Relaxed structures: Re3Zr on amorphous Al2O3

The learned potential PET-MAD made the oxide and the electrode by melting and quenching. DFT then relaxed the atoms toward forces of 0.1 eV/Å.

A periodic stack of oxide and electrode (Al58O87Re54Zr18), relaxed in r2SCAN:
217
Lattice="10.5 0 0 0 10.5 0 0 0 27.8975" pbc="T T T"
Al 2.376 6.096 0.041
O 8.877 2.219 0.326
O 0.736 6.615 0.285
Al 1.488 2.896 0.499
O 8.737 8.18 0.457
O 3.276 2.293 0.626
O 8.964 5.671 0.584
O 6.29 6.519 0.557
Al 8.405 9.988 0.586
Al 4.674 1.179 0.699
O 1.973 9.466 1.104
O 0.161 3.9 1.2
Al 4.99 5.566 1.296
Al 7.364 7.59 1.418
O 0.846 1.396 1.475
O 3.397 6.259 1.574
O 6.836 9.22 1.577
Al 10.372 5.555 1.783
O 8.557 0.39 2.138
O 5.772 1.261 2.067
Al 9.161 2.11 2.141
O 7.791 3.272 2.526
O 5.67 4.692 2.62
Al 2.238 9.563 2.838
Al 6.874 10.468 2.841
O 0.985 6.351 2.93
O 7.319 6.839 3.001
O 3.003 0.629 3.057
Al 6.303 2.557 3.238
Al 7.589 4.968 3.18
Al 2.689 6.468 3.196
Al 1.117 1.316 3.278
O 9.323 5.347 3.296
O 10.148 2.225 3.658
O 0.754 10.06 3.666
O 2.859 8.187 3.788
O 4.778 2.847 4.121
O 6.154 9.365 4.147
O 7.098 1.244 4.203
O 3.093 5.096 4.156
Al 4.908 4.699 4.34
Al 3.534 1.642 4.436
Al 10.466 6.09 4.429
Al 6.527 7.63 4.363
O 5.191 6.541 4.612
O 1.883 2.222 4.679
O 6.917 4.444 4.764
O 10.397 7.639 5.167
Al 0.25 9.325 5.202
O 0.676 4.743 5.343
Al 0.266 2.907 5.434
Al 8.141 1.082 5.604
Al 2.935 8.423 5.61
O 4.069 0.59 5.716
Al 5.436 10.018 5.724
O 9.243 10.127 5.715
O 8.887 2.661 5.847
O 7.424 7.643 5.87
Al 2.433 4.941 6.003
O 4.443 4.677 6.093
Al 7.859 4.044 6.218
O 4.61 8.513 6.189
O 1.72 9.513 6.226
Al 4.662 6.611 6.336
O 2.815 6.783 6.307
O 6.944 0.001 6.592
Al 8.093 9.092 6.611
O 8.582 5.452 7.009
Al 5.013 3.54 7.321
O 6.772 3.423 7.421
Al 7.399 6.693 7.614
Zr 2.455 0.704 7.688
O 5.697 6.245 7.68
O 7.845 8.37 8.181
Re 0.58 2.682 8.262
Re 2.554 3.997 8.566
Zr 9.996 5.303 8.701
Zr 2.273 7.623 8.851
Re 4.316 2.374 9.295
Zr 6.831 9.837 9.464
Re 10.029 0.76 9.55
Zr 7.284 3.665 9.615
Zr 4.577 5.64 9.61
Re 3.774 9.952 9.841
Re 7.875 7.118 10.253
Re 1.282 9.714 10.529
Re 9.813 3.125 10.586
Re 1.599 5.172 10.589
Zr 2.178 1.996 10.671
Re 0.078 7.433 10.838
Re 5.241 8.03 10.833
Re 9.04 9.473 11.067
Re 5.279 1.057 11.261
Re 5.391 3.541 11.5
Re 2.812 7.529 11.506
Re 7.807 1.498 11.612
Re 9.251 5.347 11.653
Re 6.471 5.884 11.982
Re 10.445 0.952 12.148
Re 6.532 9.554 12.38
Re 3.415 5.162 12.464
Re 0.96 3.587 12.679
Zr 3.57 10.037 12.849
Re 7.697 3.842 12.866
Re 3.569 2.614 12.999
Re 0.908 6.284 13.05
Zr 8.617 7.641 13.223
Re 0.838 9.139 13.191
Re 5.27 7.404 13.521
Re 8.658 10.312 13.709
Re 6.364 1.599 13.882
Re 9.343 2.29 13.976
Re 1.608 1.348 14.12
Re 2.834 7.473 14.309
Zr 5.228 4.344 14.523
Re 9.731 4.951 14.474
Re 4.003 1.562 15.21
Zr 2.154 4.543 15.244
Re 7.062 6.426 15.191
Zr 5.872 9.569 15.36
Re 0.1 7.203 15.47
Re 7.7 3.725 15.606
Re 2.713 9.745 15.608
Re 0.132 9.863 15.606
Re 8.293 1.011 16.043
Re 4.622 6.753 16.129
Re 8.423 8.647 16.223
Re 10.14 3.096 16.412
Re 6.09 2.074 16.635
Re 1.762 1.803 16.691
Re 8.81 5.797 17.043
Re 2.016 7.412 16.957
Re 3.834 3.549 17.223
Re 6.115 4.827 17.406
Re 10.074 0.564 17.694
Re 4.028 0.711 17.652
Re 6.685 7.553 17.703
Re 4.422 8.65 17.728
Zr 0.74 5.017 17.853
Re 1.948 9.801 18.007
Zr 9.989 8.127 18.415
Zr 6.963 10.379 18.411
Zr 8.35 3.146 18.485
Zr 3.715 6.023 18.679
Zr 5.28 2.554 19.287
Al 7.39 5.827 19.616
O 6.545 0.919 20.247
O 2.63 5.633 20.491
O 10.151 7.449 20.513
O 8.305 4.67 20.679
Al 1.143 6.569 21.117
O 7.145 7.098 21.058
O 4.923 3.582 21.169
Al 3.816 4.903 21.618
Al 8.738 7.848 21.57
Al 6.989 0.15 21.774
O 0.448 5.062 21.941
O 8.214 9.458 21.892
Al 5.853 7.785 22.099
Al 9.173 4.941 22.183
O 4.488 6.5 22.313
O 1.853 7.562 22.34
O 5.46 9.631 22.394
Al 5.865 2.902 22.5
O 7.219 1.694 22.715
O 2.915 4.132 22.943
O 9.244 6.777 22.967
O 4.681 1.867 23.375
O 9.116 3.723 23.41
O 6.115 4.236 23.512
Al 1.222 4.556 23.463
Al 2.951 6.956 23.529
Al 4.429 0.018 23.588
O 6.513 7.365 23.68
O 2.696 0.559 23.888
Al 2.969 2.504 23.955
Al 8.287 2.345 24.051
Al 5.779 5.772 24.122
O 1.271 2.998 24.311
Al 10.38 7.245 24.301
O 1.318 6.13 24.375
O 3.309 8.549 24.495
O 0.265 9.069 24.632
O 4.14 6.157 24.775
Al 1.938 9.729 24.797
O 9.56 1.299 24.912
O 5.223 0.208 25.175
Al 7.403 7.645 25.232
Al 5.36 1.986 25.34
O 7.107 2.277 25.386
O 7.844 9.372 25.368
O 3.828 2.899 25.488
Al 9.439 10.092 25.529
Al 0.172 2.588 25.626
O 6.809 5.94 25.609
O 9.262 7.142 25.742
Al 4.259 7.583 25.735
O 5.808 8.192 26.192
O 9.915 3.979 26.251
Al 6.116 9.888 26.468
O 2.023 9.991 26.54
O 1.088 1.893 26.951
O 3.213 7.499 27.14
O 5.422 2.148 27.245
Al 7.315 2.163 27.247
Al 3.832 3.404 27.195
Al 6.499 5.3 27.153
O 9.872 10.18 27.297
O 7.236 0.349 27.419
O 7.401 3.924 27.492
Al 9.666 6.972 27.46
O 2.329 4.376 27.559
O 4.84 4.798 27.593
Al 3.076 9.191 27.696
Al 9.187 3.961 27.811
O 4.582 10.078 27.795
Al 0.934 0.317 27.858

A periodic stack of oxide and electrode (Al58O87Re54Zr18), relaxed in r2SCAN:
217
Lattice="10.5 0 0 0 10.5 0 0 0 27.8147" pbc="T T T"
O 5.175 1.22 0.279
O 2.33 1.655 0.391
O 6.624 7.801 0.391
Al 8.355 1.544 0.499
O 2.048 9.779 0.467
Al 1.917 7.904 0.831
Al 0.248 10.024 0.84
O 3.794 7.881 0.998
O 0.027 3.24 1.111
O 5.055 3.831 1.055
Al 6.457 4.908 1.242
Al 1.086 4.734 1.33
O 0.269 8.405 1.638
O 1.737 6.438 1.844
O 9.958 5.405 1.913
Al 2.466 0.677 1.954
Al 6.934 7.702 2.15
O 8.571 1.839 2.157
Al 9.217 3.731 2.231
O 0.711 0.599 2.338
O 7.538 4.243 2.425
O 6.089 6.189 2.361
Al 3.969 3.545 2.452
O 2.388 4.27 2.527
Al 10.219 7.008 2.624
Al 4.103 8.305 2.671
O 5.805 8.859 2.949
O 3.568 1.858 2.993
O 8.48 7.624 3.026
O 3.092 9.711 3.189
Al 9.882 1.384 3.259
Al 2.206 5.784 3.537
O 9.889 3.144 3.79
O 4.853 4.338 3.849
O 3.623 6.945 3.773
Al 6.715 5.016 3.902
O 0.699 6.584 4.119
O 9.426 0.329 4.483
Al 6.032 9.617 4.589
O 5.749 0.845 4.75
Al 4.079 1.515 4.654
O 8.61 5.549 4.699
Al 8.132 7.268 4.85
O 6.408 6.611 4.855
O 7.187 3.55 4.958
Al 8.949 3.89 5.099
O 2.29 4.538 5.113
Al 2.887 9.474 5.052
Al 4.751 7.061 5.162
O 4.591 8.832 5.331
O 7.467 9.026 5.317
Al 4.009 4.349 5.463
O 2.901 0.663 5.64
Al 9.1 9.709 5.697
Al 6.387 2.244 5.759
Al 0.644 7.212 5.787
O 9.55 7.962 5.781
O 1.811 8.456 5.821
O 4.619 2.742 5.881
O 4.306 5.854 6.347
O 10.009 3.295 6.399
Al 1.122 4.154 6.468
O 7.578 1.902 6.966
O 0.843 5.872 6.961
O 9.668 0.058 7.133
Al 2.629 1.216 7.444
O 2.028 2.944 7.423
Al 9.352 1.849 7.501
Zr 4.43 6.504 8.416
Re 7.209 2.955 8.81
Zr 10.486 9.928 8.986
Re 0.99 6.11 9.067
Zr 7.422 7.682 9.239
Re 8.998 4.615 9.506
Re 2.905 10.201 9.477
Zr 1.605 3.442 9.558
Re 6.032 4.869 9.861
Re 7.514 0.556 10.037
Zr 4.655 2.015 10.131
Re 9.721 2.039 10.057
Re 2.799 7.699 10.078
Re 5.39 9.317 10.142
Re 9.977 7.352 10.444
Re 3.609 5.064 10.723
Re 1.434 0.957 10.948
Re 7.723 3.102 11.324
Re 5.191 6.97 11.372
Re 7.762 6.089 11.463
Re 10.184 4.697 11.628
Re 1.194 8.844 11.663
Re 6.22 0.957 12.046
Re 1.69 6.23 11.992
Re 7.01 8.679 11.989
Zr 9.178 10.335 12.094
Zr 3.933 9.79 12.383
Zr 5.621 4.125 12.711
Zr 2.553 2.793 12.758
Re 10.133 2.511 12.87
Re 9.603 7.176 13.149
Re 1.204 0.219 13.426
Re 8.355 4.723 13.583
Re 3.632 5.933 13.608
Re 7.634 2.188 13.859
Re 6.752 6.949 13.937
Re 1.915 8.093 14.156
Re 6.326 9.778 14.248
Zr 0.759 5.028 14.427
Re 5.152 1.736 14.521
Re 8.765 8.891 14.699
Re 9.471 0.87 14.888
Re 4.467 8.008 14.929
Re 3.244 0.172 14.969
Re 3.62 3.732 15.055
Re 1.144 2.235 15.402
Re 9.129 3.447 15.648
Zr 5.928 5 15.759
Re 8.635 6.176 15.803
Re 0.835 10.002 15.904
Re 2.842 6.055 16.267
Re 0.393 7.379 16.255
Re 6.909 8.209 16.433
Zr 7.288 1.14 16.565
Re 2.792 8.735 16.848
Re 4.992 10.005 16.918
Re 4.606 2.129 17.062
Re 2.34 3.602 17.298
Re 0.056 4.777 17.27
Re 9.215 9.591 17.279
Re 2.442 0.97 17.489
Re 4.667 7.301 17.617
Zr 10.223 1.848 17.823
Re 7.76 3.877 17.792
Re 6.89 6.343 18.218
Re 9.282 7.285 18.163
Zr 1.809 6.298 18.7
Re 6.33 2.2 18.832
Zr 0.947 9.319 18.808
Zr 4.839 4.462 18.986
Zr 7.095 9.606 18.951
Zr 9.072 4.814 19.699
Al 2.494 1.033 20.074
Al 6.407 7.228 20.466
O 6.898 1.239 20.701
O 1.499 10.098 20.713
O 7.385 8.655 20.835
O 4.038 1.648 20.907
O 9.561 3.171 21.138
O 4.384 4.351 21.122
O 1.722 2.241 21.19
O 4.834 9.683 21.42
Al 8.423 1.808 21.52
O 9.261 0.244 21.707
Al 5.381 0.785 21.657
Al 3.281 3.036 21.735
O 5.206 7.012 21.785
Al 0.621 3.285 22.005
Al 0.327 9.951 21.965
O 7.019 4.867 22.203
O 10.034 8.354 22.232
Al 8.323 9.084 22.229
O 1.945 4.467 22.323
Al 5.358 5.314 22.26
Al 4.309 8.436 22.459
O 2.666 8.273 23.021
O 8.08 2.415 23.191
O 5.676 1.433 23.279
O 7.952 7.504 23.327
Al 7.984 4.212 23.45
Al 9.626 7.031 23.423
O 7.396 9.901 23.479
O 3.553 2.909 23.561
O 9.622 5.196 23.618
O 0.812 10.364 23.629
O 0.326 2.778 23.713
Al 2.963 4.562 23.771
O 4.578 5.324 23.895
O 5.088 8.778 24.059
Al 7.354 1.031 24.171
Al 1.555 8.813 24.207
Al 6.838 8.367 24.439
Al 0.162 1.231 24.602
Al 4.754 2.059 24.697
O 0.267 7.63 24.667
Al 0.202 4.243 24.75
O 7.284 4.479 25.046
O 1.829 5.002 25.04
O 9.033 0.74 25.109
Al 4.098 9.59 25.228
O 3.779 0.816 25.536
Al 5.543 5.238 25.497
O 6.32 1.101 25.618
O 6.247 6.933 25.574
O 2.409 9.311 25.654
O 4.998 3.468 25.938
O 7.864 8.73 25.883
O 1.187 1.528 25.992
O 9.869 3.7 26.179
Al 10.458 7.483 26.419
Al 8.864 10.1 26.477
Al 8.25 4.353 26.571
O 9.129 6.353 26.596
Al 2.46 5.565 26.651
O 4.17 6.082 26.678
O 4.989 9.209 26.704
Al 2.441 0.477 26.767
Al 7.547 7.132 26.79
Al 6.008 0.124 27.084
O 1.52 7.014 27.107
O 10.189 9.094 27.057
Al 4.933 7.584 27.435
Al 0.816 2.525 27.516
Al 5.593 2.77 27.492
O 7 5.37 27.458
O 7.491 2.922 27.551
O 1.794 4.271 27.572
O 7.642 0.033 27.739
O 9.953 0.947 27.774

A periodic stack of oxide and electrode (Al58O87Re54Zr18), relaxed in r2SCAN:
217
Lattice="10.5 0 0 0 10.5 0 0 0 27.6301" pbc="T T T"
O 8.787 8.642 0.072
O 6.535 0.233 0.243
O 1.016 0.895 0.239
O 8.666 2.058 0.329
O 6.201 7.64 0.445
Al 6.908 6.071 0.657
Al 7.099 9.093 0.691
Al 9.874 7.411 0.788
Al 10.174 1.619 1.074
Al 3.813 6.287 1.229
Al 2.478 1.63 1.31
O 5.353 5.25 1.278
Al 2.363 8.935 1.451
Al 7.497 1.145 1.631
O 8.501 6.526 1.573
O 0.863 7.875 1.758
O 6.363 2.412 1.984
O 3.489 2.998 1.95
O 0.924 2.345 2.234
Al 5.201 3.641 2.212
O 3.644 7.891 2.229
O 2.502 0.04 2.269
O 2.551 5.469 2.29
O 7.318 9.829 2.323
O 9.175 1.112 2.475
Al 1.391 6.598 3.015
Al 8.604 6.148 3.262
Al 2.816 3.85 3.392
Al 10.269 1.928 3.578
O 10.366 5.906 3.567
O 4.58 4.314 3.769
O 7.458 4.983 3.799
Al 7.285 9.203 3.945
Al 2.28 0.468 3.995
O 8.36 7.748 4.053
Al 3.951 8.11 4.112
O 2.904 2.077 4.315
O 9.684 3.321 4.319
O 2.086 7.529 4.345
O 5.734 8.548 4.428
O 0.517 0.536 4.503
O 1.812 4.518 4.729
O 3.249 9.729 4.783
Al 0.05 4.657 4.979
O 8.074 10.432 5.102
Al 4.858 5.069 5.323
O 5.659 1.732 5.415
Al 7.776 4.372 5.413
O 4.432 6.799 5.428
Al 4.051 2.208 5.684
Al 8.869 7.365 5.7
Al 9.811 10.31 5.658
O 9.145 5.611 5.82
O 10.253 8.527 5.87
Al 1.387 7.711 5.957
Al 7.153 1.26 6.091
O 8.082 2.803 6.238
O 3.817 3.897 6.228
O 6.322 4.962 6.301
Al 5.748 7.839 6.302
O 7.532 7.903 6.642
Al 3.442 9.907 6.559
O 0.365 3.818 6.702
Al 2.129 4.414 6.662
O 1.46 6.162 6.794
O 5.083 9.43 6.78
O 3.238 1.124 6.856
O 9.751 0.878 7.048
O 2.251 8.721 7.11
Al 9.556 2.721 7.347
O 6.945 0.652 7.777
Al 5.752 9.816 8.401
Zr 5.74 5.019 8.465
Zr 2.873 6.604 8.583
Zr 0.074 5.152 8.721
Zr 8.158 8.168 8.767
Re 2.989 1.138 8.923
Zr 8.918 0.622 9.119
Zr 1.331 9.427 9.062
Zr 5.865 1.881 9.421
Re 3.145 4.093 9.511
Re 5.548 7.567 9.593
Re 0.991 2.358 9.822
Re 9.006 3.267 9.915
Re 10.383 7.483 10.396
Re 4.185 10.107 10.55
Zr 7.569 6.078 10.68
Re 2.756 7.926 10.869
Re 6.874 9.737 10.902
Re 4.337 5.621 11.019
Re 3.467 2.228 11.26
Re 6.09 3.736 11.264
Re 1.729 0.085 11.498
Re 9.397 9.483 11.509
Re 7.788 1.643 11.633
Re 10.341 1.774 11.866
Zr 1.38 4.698 11.872
Re 5.227 8.025 12.167
Re 8.821 4.221 12.466
Re 9.258 6.775 12.66
Re 1.01 7.951 12.77
Zr 5.382 0.554 13.219
Re 4.253 3.774 13.203
Re 3.33 6.404 13.223
Re 3.218 9.307 13.158
Re 7.428 8.479 13.295
Re 2.409 1.845 13.526
Zr 6.308 5.803 13.547
Re 8.465 0.332 13.636
Re 6.904 3.059 13.664
Re 0.601 10.352 13.927
Zr 10.165 2.79 14.433
Re 0.281 5.626 14.429
Re 9.628 8.347 14.842
Re 2.327 4.257 14.924
Re 4.995 8.253 15.044
Zr 1.995 7.698 15.324
Re 4.435 2.417 15.432
Re 8.443 4.833 15.428
Re 3.111 10.438 15.39
Re 7.284 9.626 15.649
Re 7.144 1.916 15.791
Re 4.335 5.858 15.807
Re 7.113 6.88 16.028
Re 9.441 0.6 16.061
Re 1.615 1.877 16.354
Re 5.23 0.171 16.653
Re 6.159 4.351 16.704
Re 10.072 6.708 16.785
Re 0.266 3.981 16.928
Re 1.048 9.711 16.853
Re 2.051 5.653 17.231
Re 3.373 3.538 17.388
Re 3.725 8.199 17.373
Re 9.086 8.922 17.513
Re 8.564 2.988 17.669
Re 7.536 0.616 18.026
Re 5.593 2.356 18.069
Re 0.065 1.101 18.196
Zr 6.338 8.546 18.16
Zr 3.119 0.502 18.398
Zr 8.126 5.744 18.524
Zr 1.334 7.893 18.74
Zr 4.549 5.985 18.825
O 6.52 6.924 19.697
Al 8.672 9.962 20.034
Al 8.792 2.068 20.204
O 10.076 0.643 20.379
O 9.258 6.148 20.592
O 0.671 8.727 20.573
O 2.98 10.444 20.611
Al 3.732 8.587 20.729
O 3.754 6.5 20.779
Al 1.148 0.04 21.011
O 7.722 0.793 21.036
O 5.143 1.645 20.968
O 5.538 9.121 20.972
O 1.63 1.973 21.14
O 6.913 4.368 21.098
Al 6.767 7.824 21.206
Al 9.911 7.692 21.276
O 8.383 8.621 21.293
Al 3.376 1.805 21.376
O 9.521 3.291 21.38
O 3.825 3.678 21.403
Al 6.115 0.269 21.504
Al 5.606 3.319 21.494
Al 8.542 4.777 21.486
Al 3.136 5.232 21.867
Al 0.689 3.18 21.969
O 1.328 4.896 22.215
O 3.289 8.26 22.571
O 0.329 7.514 22.847
O 1.12 10.211 22.776
O 6.374 7.278 22.874
O 3.363 1.409 23.134
O 8.854 5.529 23.084
O 5.823 0.177 23.233
O 5.767 3.025 23.237
Al 0.162 5.845 23.299
O 4.068 5.576 23.4
Al 4.573 7.303 23.457
O 0.721 2.582 23.619
Al 1.717 8.615 23.565
Al 1.813 0.949 23.867
Al 4.9 1.633 24.034
Al 7.526 6.394 24.048
Al 5.146 4.345 24.29
Al 5.871 9.706 24.746
O 6.39 5.383 24.807
O 0.396 5.245 24.904
O 2.352 9.78 24.891
O 2.069 7.265 24.982
O 4.71 8.285 24.961
O 4.131 3.118 25.056
Al 0.551 3.361 25.225
O 8.713 6.957 25.286
O 7.419 9.295 25.264
O 5.043 0.575 25.504
O 1.653 1.615 25.572
O 10.395 9.584 25.774
O 9.423 3.614 25.905
Al 8.904 8.734 25.877
Al 3.16 8.296 25.959
Al 2.966 2.687 26.24
Al 9.351 5.476 26.154
Al 1.672 5.944 26.242
O 1.866 4.061 26.383
Al 1.326 10.374 26.378
O 6.375 2.729 26.541
Al 7.949 3.255 26.885
Al 5.464 1.356 27.033
O 7.9 5.033 27.229
O 0.089 6.303 27.202
O 3.099 6.629 27.231
O 2.496 9.249 27.349
O 3.68 1.678 27.498

A periodic stack of oxide and electrode (Al58O87Re54Zr18), relaxed in r2SCAN:
217
Lattice="10.5 0 0 0 10.5 0 0 0 27.2501" pbc="T T T"
O 8.164 0.032 0.201
Al 4.878 4.833 0.442
O 5.331 3.047 0.642
Al 7.568 6.762 0.601
O 8.156 2.463 0.657
O 3.134 5.045 0.845
O 5.816 6.235 0.809
O 4.572 0.349 0.992
Al 2.072 7.293 1.141
O 3.727 8.223 1.149
O 0.62 6.105 1.184
Al 2.887 9.87 1.179
Al 0.782 1.826 1.304
O 6.865 8.297 1.615
Al 6.832 2.886 1.701
Al 8.482 0.677 1.805
O 1.629 3.218 1.808
O 1.38 8.872 1.757
O 2.156 0.834 1.939
Al 5.235 7.704 2.024
O 8.402 6.509 2.224
O 9.957 1.555 2.418
Al 2.158 4.799 2.412
O 6.896 1.215 2.482
O 9.105 9.62 2.485
Al 5.37 0.357 2.575
Al 10.085 6.046 2.643
O 6.732 4.254 2.692
O 2.506 6.545 2.773
Al 8.134 8.204 2.86
Al 2.763 2.221 3.047
Al 0.228 9.111 3.086
O 3.454 3.881 3.348
O 5.238 9.285 3.359
O 4.339 1.408 3.531
O 0.587 4.88 3.559
O 5.111 6.672 3.573
O 10.023 7.55 3.644
Al 6.548 5.424 3.957
Al 0.003 1.403 4.082
Al 3.352 6.831 4.271
O 1.593 2.095 4.41
O 0.423 10.207 4.422
O 7.586 8.287 4.566
O 9.038 1.323 5.019
Al 4.12 4.172 4.996
O 7.997 5.718 5.032
Al 6.039 9.06 4.977
O 2.402 8.005 5.175
Al 4.652 1.231 5.276
O 5.75 4.649 5.307
Al 1.092 4.907 5.272
O 2.888 5.425 5.301
Al 9.079 7.165 5.294
O 6.202 0.357 5.44
O 3.873 2.691 5.85
O 3.305 0.286 5.862
O 0.102 6.203 5.886
Al 9.99 10.301 6.036
Al 7.644 1.284 6.102
O 9.889 8.521 6.144
Al 2.235 1.902 6.211
O 4.915 8.465 6.236
Al 3.207 9.103 6.313
O 1.364 3.636 6.487
Al 7.418 4.525 6.533
Al 0.945 7.637 6.547
O 6.924 2.731 6.731
O 0.587 1.149 6.779
O 9.234 3.981 6.937
O 8.549 0.126 7.089
O 1.682 9.145 7.269
Al 0.015 2.853 7.496
Zr 5.019 7.416 8.298
Zr 2.291 5.003 8.428
Zr 1.565 0.152 8.735
Zr 9.374 5.115 8.832
Zr 4.898 0.376 8.918
Re 6.475 2.788 8.888
Re 6.907 5.734 8.918
Re 3.332 2.521 8.996
Re 1.835 7.664 9.006
Re 8.663 10.348 9.047
Re 7.472 8.208 9.597
Re 4.778 4.795 9.721
Re 8.809 2.31 9.944
Re 0.714 3.001 9.993
Re 10.103 8.233 9.981
Re 3.636 9.078 10.221
Re 6.905 0.533 10.76
Re 0.767 5.995 10.788
Re 3.514 6.616 10.829
Re 10.429 0.396 10.903
Re 4.93 2.56 11.029
Re 2.523 1.246 11.08
Re 7.316 3.969 11.079
Re 2.539 4.031 11.334
Re 8.334 6.363 11.306
Re 5.837 8.32 11.437
Re 8.629 9.196 11.816
Re 9.903 4.098 12.004
Zr 1.588 8.91 12.08
Re 4.567 0.151 12.184
Re 8.645 1.554 12.386
Zr 5.335 5.265 12.65
Re 0.659 1.988 12.942
Re 2.275 5.962 13.024
Re 6.305 2.408 13.118
Re 10.114 6.963 13.063
Re 6.874 10.229 13.383
Re 7.391 7.572 13.482
Zr 3.353 2.729 13.643
Re 8.054 4.817 13.708
Zr 4.431 8.162 13.906
Zr 9.843 9.803 14.334
Re 2.548 0.01 14.356
Zr 0.478 4.575 14.784
Re 5.083 0.837 14.862
Zr 8.553 2.125 15.011
Re 3.654 5.318 15.083
Re 5.813 3.569 15.303
Zr 1.539 7.646 15.303
Re 6.227 6.172 15.366
Re 8.989 6.965 15.422
Re 0.975 1.724 15.598
Zr 6.987 9.396 16.087
Re 8.276 4.663 16.443
Re 3.821 9.579 16.363
Re 3.018 3.135 16.456
Re 4.407 7.14 16.864
Re 1.371 10.098 16.912
Re 10.459 3.413 17.141
Re 4.906 1.622 17.23
Re 2.22 5.415 17.2
Re 7.45 2.522 17.398
Re 9.794 8.536 17.39
Re 10.367 6.077 17.541
Re 7.047 6.97 17.564
Zr 5.535 4.505 17.925
Zr 9.521 0.727 17.951
Zr 2.142 7.94 18.437
Re 5.277 9.001 18.392
Re 3.552 0.186 18.741
Re 7.782 8.903 19.057
Zr 6.55 0.863 19.404
O 9.595 5.902 19.521
Al 9.924 7.597 19.835
O 10.143 0.612 20.151
Al 0.972 10.035 20.536
Al 8.989 4.773 20.643
O 1.042 8.156 20.569
O 2.608 0.185 20.679
O 7.272 4.591 20.849
Al 3.686 1.684 20.903
O 8.598 8.282 20.9
O 9.974 3.313 20.969
Al 9.242 1.706 21.141
O 7.507 1.891 21.074
O 4.912 3.057 21.178
O 2.463 3.067 21.431
O 0.919 5.662 21.543
O 6.089 7.198 21.579
Al 0.978 3.916 21.676
Al 6.544 3.254 21.837
Al 1.966 7.048 21.85
O 3.472 5.79 22.009
O 3.347 8.259 21.965
Al 3.792 4.079 22.1
Al 7.293 8.465 22.093
O 8.979 5.628 22.268
Al 7.214 5.907 22.277
O 1.114 10.112 22.418
Al 4.585 7.088 22.466
Al 2.932 9.915 22.503
O 3.92 0.904 22.662
O 6.86 9.981 22.686
O 9.304 1.102 22.852
O 6.122 4.705 22.972
Al 10.451 5.846 23.261
Al 7.599 0.817 23.432
O 6.457 2.173 23.411
O 0.576 4.111 23.391
O 1.129 7.256 23.502
O 7.53 7.373 23.523
Al 0.206 0.386 23.666
Al 4.763 1.899 23.847
O 4.077 3.542 23.781
O 4.938 6.732 24.198
O 3.036 9.261 24.287
Al 5.191 4.919 24.523
O 0.983 1.739 24.57
Al 0.264 3.349 24.902
O 9.792 5.781 24.938
Al 1.524 8.331 24.907
Al 6.533 7.294 24.993
O 8.011 0.473 25.137
O 0.53 9.83 25.072
O 4.725 1.066 25.443
O 9.051 3.149 25.429
O 6.761 5.391 25.409
Al 4.172 9.822 25.511
Al 8.418 4.856 25.649
O 5.749 9.045 25.584
Al 1.435 0.738 26.001
O 4.263 4.587 26.026
O 1.039 4.368 26.173
Al 7.396 9.582 26.217
O 7.702 7.819 26.334
O 1.424 7.313 26.412
Al 8.74 1.579 26.488
Al 0.137 5.956 26.631
O 2.713 10.115 26.639
O 2.729 2.257 26.714
Al 2.66 4.033 26.683
O 0.087 1.345 27.014
Al 4.377 1.716 27.104
O 8.857 5.579 27.188
